Relaxed structures from a DFT study of Si on Mo's site in free-standing monolayer MoSi2N4

They can include metastable forms and reference structures, such as a clean host or a free molecule. Learned potentials proposed many of the starting structures, and made any amorphous part.

A slab (Mo35N144Si73, charge +2, net moment 2 μB), relaxed in r2SCAN+rVV10:
252
Lattice="17.3378 0 0 -8.6689 15.015 0 0 0 23" pbc="T T F"
N 4.333 0.835 8.038
N 7.223 0.834 8.034
N 10.114 0.834 8.035
N 13.004 0.835 8.038
N 2.889 3.335 8.038
N 5.779 3.337 8.034
N 8.669 3.336 8.035
N 11.558 3.337 8.034
N 14.448 3.335 8.038
N -1.444 5.834 8.037
N 1.443 5.834 8.037
N 4.334 5.839 8.035
N 7.224 5.839 8.035
N 10.114 5.839 8.035
N 13.004 5.839 8.035
N -2.89 8.341 8.035
N 0 8.34 8.037
N 2.889 8.341 8.035
N 5.779 8.342 8.034
N 8.669 8.341 8.034
N 11.558 8.342 8.035
N -4.338 10.847 8.036
N -1.446 10.845 8.037
N 1.446 10.845 8.037
N 4.338 10.847 8.036
N 7.225 10.844 8.038
N 10.112 10.845 8.038
N -2.895 13.348 8.036
N 0 13.347 8.035
N 2.894 13.348 8.036
N 1.441 0.832 8.056
N 15.896 0.832 8.057
N 0 3.317 8.075
N 8.669 13.35 8.055
N -5.796 13.356 8.073
N 5.795 13.356 8.074
Si 2.887 1.667 8.513
Si 5.78 1.67 8.515
Si 8.669 1.668 8.516
Si 11.557 1.67 8.515
Si 14.45 1.667 8.514
Si -1.446 4.167 8.518
Si 1.446 4.167 8.518
Si 4.336 4.171 8.515
Si 7.224 4.171 8.517
Si 10.113 4.171 8.517
Si 13.001 4.171 8.516
Si -2.89 6.672 8.516
Si 0 6.671 8.517
Si 2.889 6.672 8.516
Si 5.779 6.673 8.516
Si 8.669 6.672 8.517
Si 11.558 6.673 8.516
Si -4.335 9.176 8.516
Si -1.445 9.175 8.517
Si 1.445 9.175 8.517
Si 4.335 9.176 8.516
Si 7.224 9.174 8.515
Si 10.113 9.174 8.515
Si -5.783 11.679 8.518
Si -2.891 11.679 8.517
Si 0 11.678 8.517
Si 2.891 11.679 8.517
Si 5.782 11.679 8.518
Si 8.669 11.681 8.513
Si -4.337 14.183 8.517
Si -1.446 14.181 8.516
Si 1.445 14.181 8.516
Si 4.336 14.183 8.518
Si 0 1.651 8.572
Si -7.239 14.189 8.57
Si 7.238 14.189 8.57
N 0 1.576 10.324
N 2.89 1.669 10.262
N 5.782 1.67 10.257
N 8.669 1.669 10.258
N 11.555 1.67 10.257
N 14.448 1.669 10.262
N -1.448 4.17 10.262
N 1.447 4.17 10.262
N 4.337 4.173 10.257
N 7.224 4.171 10.259
N 10.113 4.171 10.259
N 13 4.173 10.258
N -2.89 6.673 10.258
N 0 6.673 10.259
N 2.889 6.673 10.258
N 5.779 6.673 10.258
N 8.669 6.673 10.259
N 11.558 6.673 10.258
N -4.335 9.175 10.258
N -1.445 9.175 10.259
N 1.445 9.175 10.259
N 4.334 9.175 10.258
N 7.224 9.172 10.257
N 10.114 9.172 10.257
N -5.781 11.676 10.261
N -2.89 11.678 10.259
N 0 11.679 10.259
N 2.889 11.678 10.259
N 5.78 11.676 10.261
N 8.669 11.677 10.261
N -7.303 14.225 10.322
N -4.334 14.183 10.261
N -1.445 14.181 10.258
N 1.444 14.181 10.258
N 4.333 14.183 10.261
N 7.303 14.226 10.322
Mo 5.784 0.005 11.5
Mo 8.669 -0.001 11.5
Mo 11.553 0.005 11.5
Si 17.336 -0.001 11.5
Mo -1.452 2.524 11.5
Mo 1.451 2.524 11.5
Mo 4.336 2.504 11.5
Mo 7.227 2.503 11.5
Mo 10.111 2.503 11.5
Mo 13.001 2.504 11.5
Mo 0 5.003 11.5
Mo 2.896 5.007 11.5
Mo 5.781 5.007 11.5
Mo 8.669 5.005 11.5
Mo 11.556 5.007 11.5
Mo 14.441 5.007 11.5
Mo -4.334 7.508 11.5
Mo -1.445 7.508 11.5
Mo 1.444 7.508 11.5
Mo 4.333 7.508 11.5
Mo 7.223 7.504 11.5
Mo 10.114 7.505 11.5
Mo -2.889 10.01 11.5
Mo 0 10.01 11.5
Mo 2.889 10.01 11.5
Mo 5.781 10.002 11.5
Mo 8.669 10.007 11.5
Mo 11.557 10.002 11.5
Mo -7.209 12.495 11.5
Mo -4.336 12.513 11.5
Mo -1.445 12.512 11.5
Mo 1.444 12.512 11.5
Mo 4.335 12.513 11.5
Mo 7.208 12.495 11.5
Mo -5.757 15.01 11.5
Mo 5.756 15.01 11.5
N 0 1.578 12.678
N 2.89 1.668 12.738
N 5.782 1.67 12.743
N 8.669 1.669 12.742
N 11.555 1.67 12.743
N 14.447 1.668 12.738
N -1.448 4.17 12.739
N 1.447 4.17 12.739
N 4.337 4.173 12.743
N 7.224 4.171 12.741
N 10.113 4.171 12.742
N 13 4.173 12.743
N -2.89 6.674 12.742
N 0 6.673 12.741
N 2.889 6.673 12.742
N 5.779 6.673 12.742
N 8.669 6.673 12.741
N 11.558 6.673 12.742
N -4.335 9.175 12.742
N -1.445 9.176 12.741
N 1.445 9.176 12.741
N 4.334 9.176 12.742
N 7.224 9.172 12.742
N 10.114 9.172 12.742
N -5.781 11.676 12.738
N -2.89 11.678 12.741
N 0 11.679 12.74
N 2.89 11.679 12.741
N 5.78 11.676 12.738
N 8.669 11.678 12.738
N -7.304 14.227 12.676
N -4.334 14.183 12.738
N -1.445 14.181 12.742
N 1.444 14.181 12.742
N 4.333 14.183 12.738
N 7.303 14.227 12.676
Si 0 1.652 14.43
Si -7.239 14.189 14.428
Si 7.238 14.19 14.428
Si 2.887 1.667 14.487
Si 5.78 1.67 14.485
Si 8.669 1.668 14.484
Si 11.557 1.67 14.485
Si 14.45 1.667 14.487
Si -1.446 4.167 14.483
Si 1.446 4.167 14.483
Si 4.336 4.171 14.485
Si 7.224 4.171 14.483
Si 10.113 4.171 14.483
Si 13.001 4.171 14.485
Si -2.89 6.672 14.484
Si 0 6.672 14.483
Si 2.889 6.672 14.484
Si 5.779 6.673 14.484
Si 8.669 6.673 14.483
Si 11.558 6.673 14.484
Si -4.335 9.176 14.484
Si -1.445 9.176 14.483
Si 1.445 9.176 14.482
Si 4.335 9.176 14.484
Si 7.224 9.174 14.484
Si 10.113 9.174 14.484
Si -5.783 11.679 14.482
Si -2.891 11.679 14.483
Si 0 11.679 14.482
Si 2.891 11.679 14.482
Si 5.782 11.679 14.482
Si 8.669 11.681 14.486
Si -4.337 14.183 14.482
Si -1.446 14.181 14.484
Si 1.445 14.181 14.484
Si 4.336 14.184 14.482
N 1.441 0.832 14.944
N 15.896 0.832 14.944
N 0 3.318 14.927
N -5.796 13.356 14.925
N 5.796 13.357 14.925
N 8.668 13.351 14.943
N 4.333 0.835 14.962
N 7.223 0.834 14.965
N 10.114 0.834 14.965
N 13.004 0.835 14.962
N 2.889 3.335 14.962
N 5.779 3.337 14.966
N 8.669 3.336 14.965
N 11.558 3.337 14.966
N 14.448 3.335 14.962
N -1.444 5.834 14.964
N 1.443 5.834 14.964
N 4.334 5.839 14.966
N 7.224 5.839 14.965
N 10.114 5.839 14.965
N 13.003 5.839 14.966
N -2.89 8.342 14.964
N 0 8.34 14.963
N 2.889 8.342 14.964
N 5.779 8.342 14.965
N 8.669 8.341 14.966
N 11.558 8.342 14.965
N -4.338 10.848 14.963
N -1.446 10.845 14.963
N 1.446 10.845 14.963
N 4.338 10.848 14.963
N 7.225 10.845 14.961
N 10.112 10.845 14.962
N -2.895 13.348 14.963
N 0 13.347 14.964
N 2.894 13.348 14.963

A slab (Mo35N144Si73, charge +2), relaxed in r2SCAN+rVV10:
252
Lattice="17.3378 0 0 -8.6689 15.015 0 0 0 23" pbc="T T F"
N 4.332 0.834 8.04
N 7.223 0.834 8.036
N 10.114 0.834 8.033
N 13.004 0.835 8.035
N 2.888 3.332 8.043
N 5.779 3.336 8.032
N 8.668 3.336 8.035
N 11.558 3.337 8.034
N 14.448 3.336 8.033
N -1.444 5.833 8.039
N 1.444 5.834 8.035
N 4.333 5.838 8.035
N 7.223 5.839 8.035
N 10.113 5.839 8.034
N 13.003 5.839 8.034
N -2.89 8.341 8.034
N 0 8.34 8.036
N 2.89 8.341 8.037
N 5.779 8.342 8.033
N 8.669 8.341 8.033
N 11.558 8.342 8.035
N -4.338 10.847 8.035
N -1.446 10.845 8.038
N 1.446 10.845 8.035
N 4.339 10.848 8.036
N 7.227 10.846 8.041
N 10.113 10.844 8.035
N -2.894 13.348 8.034
N 0 13.347 8.035
N 2.896 13.349 8.039
N 1.442 0.83 8.051
N 15.898 0.832 8.061
N -0.001 3.318 8.073
N -5.795 13.355 8.073
N 5.796 13.356 8.073
N 8.672 13.35 8.053
Si 2.885 1.664 8.516
Si 5.78 1.67 8.515
Si 8.669 1.668 8.516
Si 11.557 1.669 8.514
Si 14.449 1.669 8.509
Si -1.448 4.166 8.523
Si 1.445 4.168 8.516
Si 4.336 4.17 8.514
Si 7.224 4.171 8.516
Si 10.113 4.171 8.516
Si 13.001 4.171 8.515
Si -2.89 6.672 8.516
Si 0 6.671 8.517
Si 2.889 6.672 8.516
Si 5.779 6.673 8.515
Si 8.669 6.672 8.516
Si 11.558 6.673 8.516
Si -4.335 9.175 8.515
Si -1.445 9.175 8.517
Si 1.445 9.176 8.517
Si 4.336 9.177 8.516
Si 7.225 9.174 8.513
Si 10.113 9.173 8.516
Si -5.782 11.678 8.515
Si -2.891 11.679 8.517
Si 0.001 11.678 8.517
Si 2.891 11.679 8.516
Si 5.783 11.679 8.519
Si 8.671 11.681 8.512
Si -4.336 14.181 8.513
Si -1.445 14.181 8.515
Si 1.446 14.182 8.516
Si 4.337 14.186 8.524
Si 0.003 1.653 8.567
Si -7.237 14.189 8.574
Si 7.24 14.186 8.563
N 0.02 1.59 10.32
N 2.885 1.649 10.267
N 5.778 1.673 10.257
N 8.669 1.669 10.257
N 11.553 1.666 10.256
N 14.441 1.68 10.253
N -1.452 4.162 10.265
N 1.438 4.174 10.261
N 4.337 4.172 10.256
N 7.223 4.168 10.258
N 10.111 4.172 10.257
N 13.002 4.174 10.257
N -2.892 6.674 10.257
N 0.001 6.675 10.258
N 2.889 6.67 10.259
N 5.777 6.674 10.256
N 8.67 6.673 10.257
N 11.556 6.671 10.257
N -4.332 9.175 10.256
N -1.446 9.174 10.258
N 1.444 9.177 10.258
N 4.338 9.177 10.258
N 7.221 9.171 10.255
N 10.11 9.174 10.257
N -5.783 11.671 10.26
N -2.892 11.68 10.258
N 0.001 11.679 10.258
N 2.888 11.676 10.257
N 5.777 11.683 10.262
N 8.689 11.681 10.26
N -7.305 14.234 10.325
N -4.33 14.181 10.259
N -1.445 14.179 10.257
N 1.445 14.183 10.257
N 4.341 14.187 10.266
N 7.296 14.206 10.317
Mo 5.785 0.007 11.5
Mo 11.554 0.005 11.5
Mo 14.447 0.013 11.5
Si 17.333 0.003 11.499
Mo 1.431 2.538 11.5
Mo 4.328 2.5 11.5
Mo 7.228 2.501 11.5
Mo 10.111 2.504 11.5
Mo 12.998 2.504 11.5
Mo 15.873 2.499 11.5
Mo -0.006 5.005 11.5
Mo 2.9 5.002 11.5
Mo 5.779 5.009 11.5
Mo 8.667 5.005 11.5
Mo 11.556 5.006 11.5
Mo 14.441 5.009 11.5
Mo -4.334 7.508 11.5
Mo -1.443 7.507 11.5
Mo 1.443 7.51 11.5
Mo 4.332 7.508 11.5
Mo 7.222 7.505 11.5
Mo 10.115 7.504 11.5
Mo -2.889 10.01 11.5
Mo -0.001 10.01 11.5
Mo 2.888 10.01 11.5
Mo 5.785 10.003 11.5
Mo 8.666 10.011 11.5
Mo 11.558 10.001 11.5
Mo -4.339 12.511 11.5
Mo -1.443 12.511 11.5
Mo 1.446 12.512 11.5
Mo 4.332 12.514 11.5
Mo 7.203 12.512 11.5
Mo 10.127 12.484 11.499
Mo -5.742 14.999 11.5
Mo -0.002 15.013 11.5
N 0.021 1.589 12.681
N 2.886 1.648 12.734
N 5.778 1.673 12.743
N 8.669 1.669 12.743
N 11.553 1.666 12.745
N 14.44 1.679 12.747
N -1.452 4.162 12.736
N 1.438 4.174 12.739
N 4.337 4.172 12.744
N 7.223 4.168 12.742
N 10.111 4.172 12.743
N 13.002 4.174 12.744
N -2.892 6.674 12.744
N 0.001 6.675 12.743
N 2.889 6.67 12.742
N 5.777 6.674 12.744
N 8.67 6.673 12.743
N 11.556 6.671 12.743
N -4.332 9.175 12.744
N -1.446 9.174 12.742
N 1.444 9.177 12.742
N 4.338 9.177 12.742
N 7.221 9.171 12.745
N 10.11 9.174 12.743
N -5.783 11.671 12.74
N -2.892 11.68 12.741
N 0.001 11.679 12.742
N 2.888 11.676 12.743
N 5.778 11.683 12.737
N 8.689 11.682 12.739
N -7.304 14.235 12.674
N -4.329 14.181 12.741
N -1.444 14.178 12.743
N 1.445 14.183 12.743
N 4.34 14.188 12.734
N 7.296 14.206 12.682
Si 0.004 1.652 14.434
Si -7.237 14.19 14.425
Si 7.239 14.187 14.436
Si 2.885 1.663 14.484
Si 5.78 1.67 14.485
Si 8.669 1.668 14.485
Si 11.557 1.669 14.487
Si 14.449 1.668 14.491
Si -1.448 4.166 14.478
Si 1.445 4.168 14.484
Si 4.336 4.17 14.486
Si 7.224 4.171 14.484
Si 10.113 4.171 14.484
Si 13.001 4.171 14.486
Si -2.89 6.672 14.485
Si 0 6.671 14.484
Si 2.889 6.672 14.484
Si 5.779 6.673 14.485
Si 8.669 6.672 14.484
Si 11.558 6.673 14.485
Si -4.335 9.175 14.485
Si -1.445 9.175 14.483
Si 1.445 9.176 14.483
Si 4.336 9.177 14.484
Si 7.225 9.174 14.487
Si 10.113 9.173 14.484
Si -5.782 11.678 14.484
Si -2.891 11.678 14.483
Si 0.001 11.678 14.483
Si 2.891 11.679 14.484
Si 5.783 11.679 14.48
Si 8.671 11.682 14.487
Si -4.335 14.181 14.486
Si -1.445 14.181 14.485
Si 1.446 14.181 14.484
Si 4.337 14.186 14.476
N 1.443 0.83 14.95
N 15.898 0.832 14.94
N -0.001 3.318 14.927
N -5.795 13.355 14.926
N 5.796 13.357 14.926
N 8.672 13.351 14.944
N 4.332 0.834 14.96
N 7.223 0.834 14.965
N 10.114 0.834 14.967
N 13.004 0.835 14.966
N 2.888 3.332 14.957
N 5.779 3.336 14.968
N 8.668 3.336 14.965
N 11.558 3.337 14.966
N 14.448 3.336 14.967
N -1.444 5.832 14.961
N 1.444 5.834 14.965
N 4.333 5.838 14.966
N 7.223 5.839 14.965
N 10.113 5.839 14.966
N 13.003 5.839 14.967
N -2.89 8.341 14.966
N 0 8.34 14.964
N 2.89 8.341 14.963
N 5.779 8.342 14.967
N 8.669 8.341 14.967
N 11.558 8.342 14.965
N -4.338 10.847 14.964
N -1.446 10.845 14.962
N 1.446 10.845 14.964
N 4.339 10.848 14.964
N 7.227 10.847 14.959
N 10.113 10.844 14.964
N -2.894 13.347 14.966
N 0 13.347 14.965
N 2.896 13.349 14.961

A slab (Mo35N144Si73, net moment 2 μB), relaxed in r2SCAN+rVV10:
252
Lattice="17.3378 0 0 -8.6689 15.015 0 0 0 23" pbc="T T F"
N 4.336 0.835 8.022
N 7.225 0.834 8.024
N 10.114 0.834 8.025
N 13.003 0.834 8.029
N 15.894 0.83 8.048
N 2.891 3.338 8.022
N 5.78 3.337 8.025
N 8.669 3.337 8.026
N 11.558 3.336 8.025
N 14.448 3.334 8.03
N -1.444 5.834 8.026
N 1.443 5.834 8.025
N 4.334 5.84 8.024
N 7.224 5.84 8.026
N 10.114 5.839 8.026
N 13.003 5.838 8.025
N -2.891 8.341 8.025
N -0.001 8.34 8.026
N 2.888 8.341 8.024
N 5.779 8.342 8.025
N 8.668 8.342 8.025
N 11.558 8.342 8.025
N -4.339 10.848 8.026
N -1.447 10.844 8.026
N 1.444 10.844 8.026
N 4.335 10.846 8.025
N 7.224 10.844 8.029
N 10.111 10.845 8.03
N -2.895 13.348 8.025
N -0.001 13.346 8.024
N 2.892 13.347 8.025
N 8.666 13.35 8.048
N 1.442 0.833 8.054
N 0 3.316 8.065
N -5.797 13.357 8.065
N 5.792 13.354 8.06
Si 2.891 1.669 8.518
Si 5.78 1.668 8.521
Si 8.668 1.668 8.521
Si 11.558 1.668 8.521
Si 14.451 1.665 8.522
Si -1.444 4.165 8.525
Si 1.447 4.165 8.529
Si 4.335 4.171 8.521
Si 7.224 4.171 8.521
Si 10.113 4.171 8.521
Si 13.003 4.17 8.521
Si -2.889 6.672 8.52
Si 0 6.67 8.522
Si 2.888 6.671 8.519
Si 5.778 6.673 8.521
Si 8.669 6.673 8.521
Si 11.559 6.674 8.521
Si -4.336 9.177 8.52
Si -1.446 9.175 8.521
Si 1.444 9.175 8.521
Si 4.333 9.176 8.52
Si 7.224 9.175 8.521
Si 10.113 9.176 8.521
Si -5.783 11.682 8.525
Si -2.892 11.68 8.521
Si -0.002 11.678 8.521
Si 2.889 11.678 8.521
Si 5.781 11.679 8.522
Si 8.667 11.683 8.522
Si -4.339 14.186 8.528
Si -1.447 14.181 8.519
Si 1.444 14.18 8.52
Si 4.336 14.182 8.522
Si -0.002 1.65 8.583
Si -7.241 14.189 8.583
Si 7.235 14.187 8.585
N 2.91 1.68 10.25
N -0.014 1.569 10.322
N 5.786 1.668 10.255
N 8.67 1.668 10.255
N 11.556 1.669 10.256
N 14.445 1.665 10.262
N -1.443 4.173 10.259
N 1.45 4.167 10.259
N 4.338 4.177 10.255
N 7.226 4.172 10.256
N 10.114 4.171 10.256
N 13.001 4.172 10.255
N -2.889 6.674 10.255
N 0 6.673 10.256
N 2.889 6.674 10.254
N 5.779 6.674 10.255
N 8.669 6.674 10.256
N 11.559 6.674 10.255
N -4.334 9.176 10.255
N -1.445 9.176 10.256
N 1.444 9.175 10.256
N 4.332 9.175 10.255
N 7.223 9.173 10.256
N 10.114 9.174 10.255
N -5.776 11.679 10.259
N -2.89 11.679 10.256
N -0.001 11.678 10.255
N 2.887 11.677 10.256
N 5.775 11.673 10.257
N 8.664 11.678 10.261
N -7.317 14.219 10.322
N -4.335 14.188 10.259
N -1.444 14.18 10.254
N 1.442 14.179 10.255
N 4.328 14.18 10.257
N 7.297 14.223 10.325
Si 0.047 0.028 11.5
Mo 2.897 0.031 11.5
Mo 5.782 0 11.5
Mo 8.668 -0.001 11.5
Mo 11.552 0 11.5
Mo -1.446 2.52 11.5
Mo 1.474 2.493 11.5
Mo 4.345 2.509 11.5
Mo 7.227 2.504 11.5
Mo 10.112 2.502 11.5
Mo 13 2.504 11.5
Mo -2.892 5.006 11.5
Mo 0.004 5.003 11.5
Mo 2.891 5.008 11.5
Mo 5.782 5.007 11.5
Mo 8.67 5.006 11.5
Mo 11.558 5.007 11.5
Mo -4.334 7.508 11.5
Mo -1.444 7.508 11.5
Mo 1.445 7.507 11.5
Mo 4.333 7.507 11.5
Mo 7.223 7.506 11.5
Mo 10.115 7.507 11.5
Mo -5.779 10.008 11.5
Mo -2.889 10.01 11.5
Mo -0.001 10.01 11.5
Mo 2.887 10.009 11.5
Mo 5.776 10.005 11.5
Mo 8.669 10.007 11.5
Mo -7.209 12.503 11.5
Mo -4.334 12.517 11.5
Mo -1.445 12.513 11.5
Mo 1.442 12.511 11.5
Mo 4.331 12.511 11.5
Mo 7.207 12.495 11.5
Mo 5.755 15.01 11.5
N -0.014 1.568 12.678
N 5.787 1.668 12.745
N 8.67 1.668 12.745
N 11.556 1.669 12.745
N 14.445 1.665 12.739
N -1.443 4.173 12.741
N 1.45 4.167 12.742
N 4.338 4.177 12.745
N 7.226 4.172 12.744
N 10.114 4.171 12.744
N 13.002 4.172 12.745
N -2.889 6.674 12.745
N 0 6.673 12.744
N 2.889 6.674 12.746
N 5.779 6.674 12.745
N 8.669 6.674 12.744
N 11.559 6.674 12.745
N -4.334 9.176 12.745
N -1.445 9.176 12.744
N 1.444 9.175 12.744
N 4.332 9.175 12.745
N 7.223 9.173 12.744
N 10.114 9.174 12.745
N -5.776 11.679 12.741
N -2.89 11.679 12.744
N -0.001 11.678 12.744
N 2.887 11.677 12.744
N 5.775 11.674 12.743
N 8.664 11.678 12.738
N -7.318 14.219 12.677
N -4.335 14.188 12.741
N -1.444 14.18 12.746
N 1.442 14.179 12.745
N 4.328 14.18 12.743
N 7.296 14.223 12.675
N 2.91 1.68 12.751
Si -0.002 1.65 14.417
Si -7.241 14.189 14.416
Si 7.235 14.188 14.415
Si 2.891 1.669 14.483
Si 5.78 1.668 14.479
Si 8.668 1.668 14.479
Si 11.558 1.668 14.479
Si 14.451 1.665 14.478
Si -1.444 4.165 14.476
Si 1.447 4.165 14.472
Si 4.335 4.171 14.479
Si 7.224 4.171 14.479
Si 10.113 4.171 14.479
Si 13.003 4.17 14.479
Si -2.889 6.672 14.48
Si 0 6.67 14.478
Si 2.888 6.671 14.481
Si 5.778 6.673 14.479
Si 8.669 6.673 14.479
Si 11.559 6.674 14.479
Si -4.336 9.177 14.48
Si -1.446 9.176 14.479
Si 1.444 9.175 14.479
Si 4.334 9.176 14.48
Si 7.224 9.175 14.479
Si 10.113 9.176 14.479
Si -5.783 11.682 14.475
Si -2.892 11.68 14.478
Si -0.002 11.678 14.479
Si 2.889 11.678 14.479
Si 5.781 11.68 14.478
Si 8.667 11.684 14.478
Si -4.339 14.186 14.472
Si -1.447 14.181 14.481
Si 1.444 14.18 14.481
Si 4.336 14.182 14.478
N 1.442 0.833 14.946
N 0 3.316 14.935
N -5.797 13.357 14.935
N 5.792 13.354 14.94
N 4.336 0.835 14.978
N 7.225 0.834 14.976
N 10.114 0.834 14.975
N 13.003 0.834 14.972
N 15.894 0.83 14.953
N 2.891 3.338 14.978
N 5.78 3.337 14.975
N 8.669 3.337 14.975
N 11.558 3.336 14.975
N 14.448 3.334 14.97
N -1.444 5.834 14.974
N 1.443 5.834 14.975
N 4.334 5.84 14.976
N 7.224 5.84 14.974
N 10.114 5.839 14.974
N 13.003 5.839 14.975
N -2.891 8.341 14.974
N -0.001 8.34 14.974
N 2.888 8.342 14.976
N 5.779 8.342 14.975
N 8.668 8.342 14.975
N 11.558 8.342 14.975
N -4.339 10.848 14.974
N -1.447 10.844 14.974
N 1.444 10.844 14.974
N 4.335 10.846 14.975
N 7.224 10.845 14.971
N 10.111 10.846 14.97
N -2.895 13.348 14.975
N -0.001 13.346 14.976
N 2.892 13.347 14.975
N 8.666 13.351 14.952
